Relaxed structures from a DFT study of these cases:
- an O vacancy with added F near the interface of amorphous HfO2 on monolayer WSe2
- an O vacancy near the interface of amorphous HfO2 on monolayer WSe2

They can include metastable forms and reference structures, such as a clean host or a free molecule. Learned potentials proposed many of the starting structures, and made any amorphous part.

A periodic cell (FH8Hf50O104Se32W16, charge -1), relaxed in HSE06+D3(BJ):
211
Lattice="13.1978 0 0 0 11.4296 0 0 0 20.1295" pbc="T T T"
Se 8.689 0.668 1.542
Se 7.006 3.523 1.536
Se 10.356 3.521 1.54
Se 8.679 6.411 1.534
Se 2.055 0.657 1.613
Se 5.35 0.69 1.609
Se 11.99 0.674 1.58
Se 0.422 3.524 1.571
Se 3.69 3.501 1.601
Se 2.057 6.395 1.595
Se 5.322 6.391 1.565
Se 11.993 6.383 1.566
Se 0.425 9.246 1.59
Se 3.684 9.287 1.615
Se 7.036 9.271 1.567
Se 10.343 9.256 1.564
W 5.371 2.603 3.234
W 8.686 2.584 3.176
W 11.971 2.579 3.228
W 0.408 5.427 3.232
W 3.692 5.422 3.226
W 7.023 5.44 3.169
W 10.329 5.432 3.185
W 5.363 8.319 3.199
W 8.682 8.308 3.201
W 11.971 8.284 3.225
W 7.042 11.17 3.217
W 10.329 11.157 3.218
W 2.047 2.564 3.251
W 2.065 8.297 3.255
W 0.414 11.143 3.262
W 3.709 11.162 3.277
Se 7.064 3.555 4.827
Se 5.373 6.395 4.809
Se 8.67 6.383 4.821
Se 2.053 0.672 4.926
Se 5.406 0.706 4.897
Se 8.688 0.7 4.859
Se 11.955 0.682 4.893
Se 0.402 3.535 4.895
Se 3.694 3.528 4.882
Se 10.307 3.544 4.851
Se 2.045 6.378 4.879
Se 11.949 6.377 4.878
Se 0.406 9.23 4.905
Se 3.733 9.237 4.904
Se 10.32 9.248 4.873
Se 7.028 9.252 4.855
H 5.873 6.649 7.05
O 5.427 3.432 7.201
H 2.793 5.711 7.205
H 8.607 6.925 7.366
H 0.344 0.454 7.542
O 3.538 6.124 7.654
O 0.132 10.94 7.655
O 0.881 2.112 7.803
O 10.959 2.683 7.857
O 6.156 6.286 7.896
Hf 5.895 1.711 8.016
O 8.495 7.627 8.014
O 13.17 5.086 8.075
O 3.977 0.963 8.245
O 2.763 9.427 8.203
O 7.913 1.286 8.324
O 1.046 7.697 8.41
Hf 12.679 3.305 8.643
Hf 4.971 4.694 8.694
O 11.972 8.609 8.877
O 5.992 11.122 8.865
Hf 0.62 9.667 9.006
Hf 2.358 1.923 9.079
O 3.138 3.818 9.055
Hf 2.991 7.522 9.093
Hf 9.766 1.923 9.173
O 10.763 6.399 9.301
O 4.935 8.511 9.319
Hf 4.061 10.489 9.264
Hf 12.851 6.572 9.37
Hf 10.051 8.25 9.389
Hf 6.885 7.415 9.499
O 5.792 2.885 9.616
O 9.835 11.204 9.646
O 8.855 3.629 9.702
O 8.087 9.173 9.783
Hf 7.745 11.157 9.834
O 2.079 0.01 9.856
O 6.436 5.401 10.197
O 4.061 6.009 10.181
O 11.504 1.647 10.332
O 0.866 2.934 10.254
O 11.938 4.375 10.362
O 1.648 6.257 10.421
O 2.015 9.031 10.593
O 8.688 7.035 10.676
Hf 9.966 5.127 10.785
O 12.885 10.621 10.85
O 8.305 1.372 11.003
Hf 7.216 3.28 11.018
Hf 2.347 4.372 10.974
O 3.237 2.228 11.079
O 12.903 7.565 11.253
O 10.422 9.012 11.263
O 4.34 10.739 11.289
Hf 11.045 11.237 11.36
O 6.332 7.813 11.556
O 7.082 10.438 11.668
Hf 1.485 11.061 11.822
Hf 12.577 2.893 11.856
Hf 5.176 6.038 11.887
F 10.413 3.29 11.989
O 8.383 4.564 12.019
Hf 1.634 7.724 12.087
Hf 8.426 8.706 12.09
O 6.248 1.832 12.209
O 10.672 6.104 12.251
Hf 4.345 1.244 12.357
O 0.874 4.409 12.38
O 3.614 4.801 12.415
O 3.726 7.816 12.383
O 6.034 4.316 12.634
Hf 5.231 9.336 12.579
O 0.752 1.379 12.653
O 11.381 1.179 12.848
Hf 11.659 7.649 12.846
O 9.368 10.731 12.87
Hf 7.627 0.515 13.081
O 1.23 9.508 13.091
O 2.874 0.155 13.248
O 5.573 11.276 13.585
O 8.514 2.288 13.701
O 12.032 3.735 13.658
O 0.525 7.187 13.711
O 9.659 8.187 13.654
O 7.067 8.925 13.679
O 11.859 9.526 13.759
O 3.715 2.444 13.943
Hf 7.803 4.263 13.905
O 5.165 6.348 14.047
O 7.944 6.26 14.096
Hf 10.542 2.445 14.181
Hf 0.233 5.124 14.302
Hf 4.314 4.335 14.37
Hf 1.894 1.541 14.457
O 11.628 6.367 14.549
O 2.646 5.56 14.65
O 4.739 8.991 14.611
Hf 10.181 10.059 14.842
O 0.894 3.208 14.965
O 6.244 3.941 15.11
O 9.584 4.288 15.078
Hf 6.61 7.531 15.08
Hf 0.317 9.397 15.074
O 7.702 11.317 15.066
Hf 9.754 6.514 15.173
O 10.153 0.739 15.32
Hf 3.458 7.265 15.286
O 1.245 11.227 15.424
Hf 5.633 10.713 15.516
O 2.037 8.592 15.819
O 10.162 8.365 16.017
O 11.928 10.355 16.046
O 11.522 2.614 16.11
O 0.102 5.21 16.317
O 7.943 6.863 16.439
O 5.173 7.077 16.408
O 2.384 1.994 16.491
O 4.242 3.945 16.515
O 6.09 1.125 16.594
O 6.665 9.324 16.558
O 8.138 2.868 16.837
O 4.05 11.031 16.799
Hf 8.318 0.792 16.87
O 12.876 8.063 16.918
Hf 0.255 3.225 16.966
Hf 11.4 0.615 17.123
Hf 6.207 3.406 17.07
O 10.155 5.818 17.119
O 2.944 6.602 17.127
O 9.623 10.616 17.12
Hf 10.094 3.712 17.246
Hf 1.978 0.122 17.395
O 0.109 1.174 17.58
Hf 10.823 8.934 17.825
Hf 12.355 6.142 17.947
Hf 1.667 8.015 17.877
O 9.956 1.7 17.994
Hf 3.255 3.06 18.074
O 6.462 5.137 18.053
O 11.893 4.111 18.187
Hf 4.746 6.478 18.24
Hf 8.193 6.427 18.306
Hf 5.123 0.471 18.382
O 1.46 3.662 18.446
O 1.415 9.954 18.36
O 7.334 0.03 18.479
Hf 7.095 9.414 18.506
O 5.262 2.542 18.648
O 8.869 8.38 18.619
O 11.719 10.605 18.73
O 3.165 1.075 18.79
O 8.997 4.554 18.933
O 0.775 6.629 18.933
O 6.473 7.489 18.903
H 12.661 10.495 18.936
O 11.238 7.419 18.968
O 3.618 8.076 18.974
O 3.663 4.938 19.131
H 2.74 5.23 19.223
H 4.124 8.901 19.179
O 5.302 10.085 19.176
H 8.46 3.971 19.477

A periodic cell (FH8Hf50O104Se32W16, charge -1), relaxed in HSE06+D3(BJ):
211
Lattice="13.1978 0 0 0 11.4296 0 0 0 20.1295" pbc="T T T"
Se 7.022 3.565 1.548
Se 8.693 6.446 1.542
Se 2.063 0.704 1.616
Se 5.367 0.738 1.607
Se 8.706 0.716 1.552
Se 12.002 0.717 1.588
Se 3.702 3.545 1.612
Se 0.435 3.569 1.589
Se 10.368 3.562 1.556
Se 2.07 6.434 1.605
Se 5.334 6.425 1.57
Se 12.013 6.419 1.588
Se 0.436 9.289 1.594
Se 3.694 9.325 1.606
Se 7.053 9.312 1.566
Se 10.361 9.299 1.571
W 5.385 2.644 3.243
W 8.697 2.627 3.193
W 11.984 2.619 3.242
W 3.704 5.466 3.237
W 7.035 5.481 3.179
W 10.342 5.474 3.199
W 8.697 8.348 3.203
W 11.987 8.327 3.236
W 5.376 8.361 3.191
W 7.055 11.212 3.216
W 10.343 11.199 3.228
W 2.063 2.605 3.262
W 0.428 5.471 3.251
W 2.079 8.341 3.254
W 0.428 11.183 3.267
W 3.724 11.203 3.266
Se 7.068 3.599 4.844
Se 5.385 6.446 4.813
Se 8.682 6.428 4.828
Se 2.073 0.705 4.928
Se 5.416 0.74 4.896
Se 8.697 0.737 4.867
Se 11.972 0.719 4.905
Se 0.417 3.574 4.909
Se 3.711 3.571 4.891
Se 10.32 3.587 4.866
Se 2.065 6.433 4.892
Se 11.964 6.422 4.893
Se 0.426 9.272 4.915
Se 3.751 9.284 4.888
Se 7.038 9.293 4.852
Se 10.332 9.288 4.881
H 5.843 6.559 7.032
O 5.402 3.36 7.264
H 2.683 5.345 7.303
H 8.497 6.919 7.36
O 3.459 5.833 7.596
H 0.17 0.15 7.674
O 0.874 2.01 7.779
O 10.97 2.6 7.82
O 13.1 10.668 7.841
O 6.059 6.238 7.916
O 3.226 9.212 7.86
O 8.377 7.626 8.002
Hf 5.874 1.64 8.082
O 0.025 5.063 8.137
O 3.966 0.873 8.241
O 7.894 1.231 8.338
O 1.022 7.638 8.503
Hf 12.692 3.246 8.588
Hf 4.928 4.623 8.733
Hf 2.999 7.505 8.827
O 11.861 8.398 8.894
O 10.571 6.181 8.995
O 5.963 11.093 8.983
Hf 2.326 1.78 9.056
Hf 9.775 1.875 9.153
O 3.178 3.642 9.233
Hf 0.428 9.491 9.304
Hf 4.028 10.353 9.256
Hf 9.963 8.072 9.372
O 5.098 8.447 9.4
Hf 12.692 6.452 9.489
Hf 6.808 7.412 9.503
O 5.798 2.83 9.69
O 8.869 3.613 9.694
O 2.011 11.232 9.683
O 9.829 11.203 9.651
O 8.09 9.11 9.847
Hf 7.761 11.121 9.861
O 0.858 2.858 10.248
O 6.343 5.404 10.209
O 3.885 6.012 10.166
O 11.455 1.624 10.349
O 11.908 4.233 10.257
O 2.397 8.888 10.311
O 1.37 6.17 10.638
Hf 9.973 5.091 10.688
O 8.804 6.967 10.762
O 12.965 10.806 10.94
O 8.303 1.367 11.013
Hf 2.249 4.425 10.96
O 3.028 1.66 11.11
Hf 7.238 3.271 11.05
O 13.145 8.21 11.064
O 10.433 9.053 11.21
O 11.435 6.348 11.36
O 4.315 10.657 11.355
Hf 11.059 11.229 11.382
O 6.399 7.759 11.622
O 7.106 10.432 11.703
Hf 1.646 11.385 11.763
Hf 12.56 2.864 11.852
Hf 5.111 6.048 11.857
F 10.445 3.398 12.017
O 8.441 4.622 12.006
Hf 1.743 7.824 11.953
Hf 8.457 8.701 12.094
O 6.284 1.858 12.268
Hf 4.417 1.168 12.416
O 0.866 4.282 12.428
O 3.622 4.709 12.362
O 3.789 7.802 12.424
O 6.072 4.359 12.635
Hf 5.28 9.31 12.591
Hf 11.746 7.775 12.654
O 11.373 1.213 12.842
O 0.764 1.458 12.754
O 1.426 9.671 12.929
O 9.39 10.724 12.909
Hf 7.659 0.517 13.113
O 2.934 0.219 13.375
O 0.519 7.212 13.479
O 9.794 8.116 13.541
O 11.939 9.653 13.563
O 5.611 11.26 13.597
O 8.53 2.317 13.679
O 12.054 3.705 13.686
O 7.14 8.924 13.728
O 3.798 2.499 13.922
Hf 7.821 4.292 13.896
O 5.191 6.353 14.034
O 8.011 6.284 14.118
Hf 10.547 2.458 14.199
O 11.54 6.291 14.159
Hf 0.207 5.153 14.254
Hf 4.359 4.384 14.37
Hf 1.986 1.677 14.498
O 2.666 5.604 14.6
O 4.746 9.008 14.622
Hf 0.489 9.666 14.764
Hf 10.304 10.079 14.807
O 0.948 3.322 15.041
O 6.284 3.966 15.123
O 9.596 4.286 15.07
Hf 6.631 7.535 15.101
O 7.684 11.361 15.099
Hf 9.819 6.522 15.15
Hf 3.435 7.309 15.249
O 10.162 0.733 15.304
O 1.356 11.341 15.406
Hf 5.638 10.732 15.549
O 1.845 8.536 15.719
O 12.076 10.439 15.861
O 10.26 8.368 15.959
O 11.517 2.612 16.11
O 13.113 5.282 16.291
O 5.148 7.078 16.384
O 2.506 2.01 16.486
O 4.27 4.016 16.523
O 7.98 6.896 16.453
O 6.082 1.139 16.632
O 6.64 9.33 16.586
O 4.057 11.029 16.838
Hf 8.36 0.766 16.895
O 8.157 2.843 16.86
Hf 0.2 3.297 16.974
Hf 11.448 0.581 17.091
Hf 6.228 3.423 17.08
O 10.204 5.8 17.07
O 2.895 6.665 17.082
O 9.731 10.584 17.065
Hf 10.088 3.702 17.245
O 12.693 7.994 17.21
Hf 2.004 0.165 17.412
O 0.147 1.212 17.541
Hf 1.554 8.001 17.852
Hf 10.814 8.846 17.865
O 9.995 1.657 17.979
O 6.476 5.161 18.046
Hf 3.264 3.111 18.07
Hf 12.294 6.112 18.108
O 11.862 4.058 18.241
Hf 4.715 6.502 18.216
Hf 8.197 6.455 18.324
O 1.406 9.957 18.303
Hf 5.121 0.51 18.411
O 1.456 3.707 18.407
O 7.364 0.013 18.487
Hf 7.033 9.415 18.549
O 8.82 8.428 18.609
O 11.809 10.518 18.638
O 5.26 2.586 18.659
O 3.164 1.119 18.811
H 12.763 10.38 18.787
O 9.001 4.571 18.919
O 6.441 7.484 18.913
O 3.568 8.078 18.949
O 0.79 6.596 18.996
O 3.627 4.99 19.125
O 11.012 7.276 19.069
H 2.705 5.287 19.227
H 4.037 8.905 19.192
O 5.271 10.132 19.218
H 8.467 4.002 19.479

A periodic cell (H8Hf50O104Se32W16), relaxed in r2SCAN+rVV10:
210
Lattice="13.1978 0 0 0 11.4296 0 0 0 20.1295" pbc="T T T"
Se 8.667 0.658 1.533
Se 6.981 3.513 1.523
Se 10.334 3.512 1.534
Se 5.295 6.382 1.549
Se 8.654 6.404 1.519
Se 2.026 0.649 1.612
Se 5.323 0.681 1.595
Se 11.965 0.668 1.581
Se 0.395 3.516 1.57
Se 3.659 3.488 1.594
Se 2.029 6.388 1.592
Se 11.969 6.374 1.563
Se 0.397 9.239 1.586
Se 10.321 9.248 1.558
Se 3.655 9.279 1.607
Se 7.012 9.264 1.553
W 5.345 2.593 3.238
W 8.663 2.574 3.18
W 11.945 2.571 3.242
W 0.382 5.417 3.245
W 3.667 5.412 3.23
W 6.997 5.433 3.168
W 10.302 5.424 3.192
W 5.337 8.31 3.2
W 8.658 8.301 3.205
W 11.945 8.275 3.237
W 10.304 11.148 3.229
W 7.016 11.163 3.22
W 2.019 2.556 3.265
W 2.038 8.291 3.264
W 0.387 11.133 3.277
W 3.686 11.153 3.284
Se 7.041 3.548 4.838
Se 5.348 6.385 4.822
Se 8.64 6.377 4.838
Se 5.385 0.699 4.922
Se 8.66 0.691 4.879
Se 11.928 0.674 4.921
Se 0.372 3.528 4.924
Se 3.671 3.52 4.905
Se 10.278 3.537 4.872
Se 2.022 6.37 4.901
Se 11.921 6.369 4.903
Se 0.38 9.221 4.932
Se 3.711 9.227 4.924
Se 7.001 9.243 4.871
Se 10.291 9.239 4.897
Se 2.031 0.66 4.952
H 5.854 6.693 7.044
O 5.445 3.452 7.214
H 2.831 5.752 7.19
H 8.62 6.996 7.338
H 0.386 0.519 7.497
O 0.174 11.002 7.632
O 3.566 6.142 7.684
O 0.912 2.148 7.798
O 10.993 2.645 7.819
O 6.171 6.323 7.882
Hf 5.938 1.725 8.013
O 8.519 7.669 8.025
O 4.013 0.993 8.249
O 13.183 5.097 8.237
O 2.826 9.463 8.191
O 7.96 1.284 8.334
O 1.106 7.769 8.379
Hf 12.683 3.284 8.661
Hf 5.022 4.711 8.703
O 12.016 8.709 8.861
O 6.024 11.14 8.886
Hf 0.685 9.758 8.994
Hf 2.389 1.939 9.075
O 3.185 3.834 9.1
Hf 3.051 7.561 9.107
Hf 9.805 1.926 9.154
O 10.841 6.471 9.246
O 4.984 8.547 9.34
Hf 4.092 10.527 9.273
Hf 12.922 6.722 9.357
Hf 10.099 8.321 9.362
Hf 6.905 7.438 9.483
O 5.844 2.879 9.631
O 8.875 3.649 9.632
O 9.87 11.16 9.643
O 2.077 0.018 9.811
O 8.118 9.183 9.825
Hf 7.774 11.171 9.851
O 6.538 5.419 10.16
O 4.138 6.054 10.19
O 11.536 1.579 10.315
O 0.88 2.953 10.257
O 11.687 4.104 10.427
O 1.694 6.283 10.433
O 2.086 9.055 10.601
Hf 9.95 5.208 10.675
O 8.723 7.029 10.688
O 12.939 10.628 10.866
O 8.36 1.378 11.028
Hf 7.303 3.285 11.006
Hf 2.372 4.386 10.984
O 3.225 2.179 11.094
O 12.959 7.668 11.221
O 10.471 9.003 11.264
O 4.292 10.762 11.322
Hf 11.073 11.209 11.348
O 6.365 7.82 11.563
O 7.057 10.458 11.669
Hf 12.622 2.8 11.843
Hf 1.583 11.024 11.819
Hf 5.247 6.036 11.886
O 8.813 4.209 12.109
O 10.866 6.09 12.093
Hf 1.663 7.74 12.103
Hf 8.434 8.72 12.085
O 6.277 1.878 12.251
Hf 4.363 1.275 12.403
O 0.878 4.388 12.379
O 3.736 4.705 12.389
O 3.751 7.807 12.406
O 6.314 4.407 12.503
O 0.742 1.312 12.64
Hf 5.241 9.348 12.573
O 11.267 1.316 12.763
Hf 11.666 7.68 12.806
O 9.369 10.71 12.862
Hf 7.633 0.507 13.11
O 1.255 9.499 13.108
O 2.896 0.158 13.303
O 11.825 3.776 13.447
O 9.676 8.143 13.621
O 5.588 11.285 13.601
O 0.485 7.165 13.682
O 7.092 8.926 13.686
O 8.539 2.219 13.829
O 11.854 9.574 13.764
Hf 7.843 4.215 13.92
O 3.677 2.462 13.975
O 5.187 6.3 14.035
O 7.967 6.22 14.058
Hf 0.108 5.116 14.238
Hf 10.532 2.431 14.28
Hf 4.243 4.35 14.432
Hf 1.853 1.528 14.461
O 11.576 6.343 14.508
O 2.618 5.579 14.602
O 4.752 8.986 14.597
O 0.722 3.15 14.861
Hf 10.155 10.043 14.853
O 6.21 3.883 15.054
O 9.598 4.278 15.141
Hf 6.611 7.51 15.062
Hf 0.288 9.385 15.11
O 7.732 11.283 15.09
Hf 9.734 6.508 15.192
O 10.225 0.679 15.329
Hf 3.449 7.288 15.254
O 1.182 11.241 15.439
Hf 5.622 10.703 15.531
O 2.061 8.629 15.796
O 10.12 8.355 16.02
O 11.513 2.615 16.133
O 11.891 10.286 16.126
O 0.075 5.185 16.257
O 7.913 6.825 16.427
O 5.16 7.083 16.381
O 2.286 2.066 16.487
O 4.202 3.978 16.526
O 6.073 1.123 16.584
O 6.658 9.311 16.566
O 8.12 2.872 16.848
O 12.915 8.017 16.846
O 4.012 11.054 16.78
Hf 8.293 0.789 16.904
Hf 0.253 3.213 16.936
Hf 6.185 3.392 17.046
O 2.926 6.584 17.079
Hf 11.389 0.594 17.169
O 10.141 5.84 17.152
O 9.574 10.613 17.17
Hf 10.084 3.729 17.288
Hf 1.94 0.132 17.405
O 0.083 1.172 17.622
Hf 10.787 8.936 17.84
Hf 12.372 6.142 17.924
Hf 1.678 8.01 17.853
O 9.939 1.698 18.008
O 6.437 5.126 18.033
Hf 3.217 3.091 18.097
O 11.893 4.118 18.186
Hf 4.728 6.47 18.215
Hf 8.162 6.411 18.312
O 1.392 9.952 18.34
Hf 5.088 0.48 18.382
O 1.421 3.702 18.442
O 7.293 0.05 18.501
Hf 7.084 9.417 18.517
O 5.238 2.554 18.635
O 8.86 8.356 18.619
O 3.127 1.097 18.782
O 11.673 10.598 18.777
O 8.969 4.544 18.95
O 0.797 6.614 18.908
O 6.447 7.49 18.883
O 3.609 8.076 18.934
O 11.289 7.439 18.962
H 12.607 10.489 19.029
O 3.628 4.96 19.134
H 4.119 8.907 19.149
O 5.266 10.078 19.145
H 2.705 5.269 19.237
H 8.421 3.954 19.485
